Relaxed structures from a DFT study of one Ti atom on free-standing monolayer GaS with one S vacancy in the upper face

They can include metastable forms and reference structures, such as a clean host or a free molecule. Learned potentials proposed many of the starting structures, and made any amorphous part.

A slab (Ga32S31Ti), relaxed in r2SCAN+rVV10:
64
Lattice="14.3082 0 0 -7.1541 12.3913 0 0 0 19" pbc="T T F"
S 7.152 12.363 6.968
S 1.819 3.13 7.119
S 12.486 3.131 7.118
S -1.785 9.288 7.249
S 1.781 9.288 7.249
S 5.376 3.098 7.265
S 8.927 3.098 7.265
S -0.002 6.179 7.261
S 3.595 6.208 7.258
S 7.152 6.214 7.262
S 10.71 6.209 7.257
S -5.348 9.309 7.28
S 5.344 9.309 7.28
S -3.575 12.39 7.256
S -0.003 12.386 7.291
S 3.57 12.39 7.254
Ga 1.707 1.034 8.241
Ga 12.596 1.035 8.238
Ga -0.002 4.049 8.221
Ga 5.344 1.033 8.328
Ga 8.96 1.033 8.326
Ga 3.554 4.122 8.288
Ga 10.751 4.123 8.287
Ga 7.152 4.152 8.339
Ga -1.795 7.218 8.309
Ga 1.791 7.218 8.309
Ga 5.371 7.25 8.346
Ga 8.933 7.25 8.345
Ga -3.557 10.338 8.339
Ga -0.002 10.305 8.331
Ga 3.553 10.338 8.339
Ga 7.152 10.429 8.257
Ti -0.001 1.529 10.265
Ga 3.546 4.085 10.729
Ga 10.76 4.085 10.727
Ga -0.001 4.176 10.735
Ga -1.802 7.186 10.741
Ga 1.799 7.186 10.742
Ga 7.153 10.817 10.694
Ga 5.4 1.043 10.762
Ga 8.904 1.043 10.76
Ga 7.153 4.169 10.779
Ga 5.393 7.294 10.78
Ga 8.911 7.294 10.78
Ga -3.507 10.244 10.789
Ga 3.504 10.245 10.788
Ga -0.002 10.281 10.77
Ga 1.994 0.498 11.011
Ga 12.311 0.498 11.007
S 12.561 2.971 11.749
S 1.745 2.971 11.752
S 5.357 3.105 11.831
S 8.949 3.105 11.83
S -0.002 6.158 11.823
S 3.589 6.176 11.81
S 10.716 6.176 11.809
S -5.432 9.426 11.769
S 5.429 9.427 11.768
S -0.001 12.372 11.826
S 7.152 6.232 11.871
S -1.755 9.206 11.87
S 1.751 9.206 11.87
S -3.316 12.248 12.032
S 3.314 12.249 12.03

A slab (Ga32S31Ti, net moment 2 μB), relaxed in r2SCAN+rVV10:
64
Lattice="14.3082 0 0 -7.1541 12.3913 0 0 0 19" pbc="T T F"
S -1.788 3.179 7.128
S 5.275 9.203 7.063
S -5.296 9.255 7.128
S 3.452 12.36 7.063
S 7.106 0.01 7.239
S 1.758 3.184 7.246
S -3.551 6.212 7.215
S 3.561 6.152 7.239
S -3.518 12.323 7.245
S 5.345 3.087 7.313
S 8.946 3.103 7.254
S 0.003 6.199 7.285
S 7.159 6.198 7.254
S -1.786 9.296 7.286
S 1.773 9.286 7.261
S 6.98 12.292 7.788
Ti 1.85 1.069 8.154
Ga 3.604 10.342 8.239
Ga 8.914 1.006 8.288
Ga 12.129 1.202 8.3
Ga 7.165 4.138 8.328
Ga 10.75 4.163 8.293
Ga -1.783 7.233 8.341
Ga 1.807 7.223 8.335
Ga 5.327 7.219 8.288
Ga 8.979 7.231 8.293
Ga 7.105 9.905 8.3
Ga 0.003 10.347 8.335
Ga 5.373 1.041 8.417
Ga -0.069 4.136 8.372
Ga 3.587 4.135 8.417
Ga -3.608 10.265 8.371
Ga 0.254 0.149 10.219
Ga 2.399 1.386 10.553
Ga 9.009 1.026 10.738
Ga 12.453 1.209 10.705
Ga 10.776 4.168 10.741
Ga 5.392 7.291 10.738
Ga 8.997 7.25 10.742
Ga 7.272 10.183 10.705
Ga 3.677 10.385 10.698
Ga 0.03 4.128 10.821
Ga 7.187 4.151 10.755
Ga -1.761 7.245 10.777
Ga 1.84 7.255 10.769
Ga -3.565 10.355 10.821
Ga 0.048 10.359 10.769
Ga 5.465 1.016 10.852
Ga 3.611 4.227 10.851
S 10.8 0.028 11.826
S 8.987 3.109 11.788
S -3.548 6.214 11.84
S 0.043 6.229 11.838
S 7.185 6.231 11.788
S -1.739 9.317 11.838
S 1.873 9.343 11.78
S 5.423 9.341 11.826
S 3.666 0.013 11.937
S 7.258 0.003 11.893
S 5.413 3.127 11.854
S -1.79 3.176 11.906
S 1.844 3.17 11.937
S 3.63 6.286 11.893
S -5.3 9.255 11.906
